Relaxed point defects in AlIn3As4 (P-43m)

Each is one defect in a periodic cell, named by the atoms that it adds and removes. Nearby atoms may have rearranged, and its site needn't be the most stable one. Unless it was free, the lattice is the bulk crystal's, which may come from another functional.

One interstitial As atom (Al6As25In18, charge +2, atomic moments summing to 0.5 μB), loosely relaxed in r2SCAN+rVV10:
49
Lattice="-5.9723 -5.9723 5.9723 -5.9723 5.9723 5.9723 -5.9723 0 -11.9447" pbc="T T T"
As -10.483 -1.445 -7.424
As -7.423 1.406 -7.387
In -8.866 -2.993 -5.981
Al -11.907 0.034 -6.003
Al -5.982 -0.014 -5.974
In -8.951 2.97 -5.956
As -4.567 1.438 -4.578
As -10.42 -4.616 -4.487
As -13.396 -1.356 -4.512
As -7.379 -1.431 -4.522
As -10.491 1.415 -4.546
In -3.12 -0.133 -3.12
In -8.923 0.015 -3
In -11.923 2.961 -3.019
In -5.977 2.976 -3.001
In -15.035 0.071 -2.87
In -11.9 -2.971 -2.783
As -4.552 -1.458 -1.414
As -10.444 -1.373 -1.383
As -13.323 1.404 -1.447
As -7.391 1.441 -1.441
As -10.55 4.51 -1.418
In -8.943 -3.001 0.012
Al -11.92 0.007 0.027
Al -5.984 -0.004 -0.028
In -8.96 2.97 -0.013
As -13.366 -1.435 1.411
As -7.399 -1.423 1.403
As -10.501 1.44 1.438
As -4.573 1.391 1.441
As -7.381 4.526 1.403
In -5.951 -2.979 2.898
In -8.926 0.014 2.951
In -2.961 0.006 2.955
In -11.938 2.968 2.986
In -5.992 2.966 2.97
In -14.816 -0.134 3.126
As -7.45 -4.615 4.433
As -10.543 -1.375 4.468
As -7.391 1.417 4.524
As -4.552 4.479 4.545
As -13.354 1.438 4.566
In -9.159 -2.989 5.929
In -8.931 2.968 5.944
Al -11.937 -0.002 5.97
Al -5.984 5.854 5.981
As -6.253 -3.27 6.248
As -10.482 1.414 7.371
As -7.413 4.503 7.411
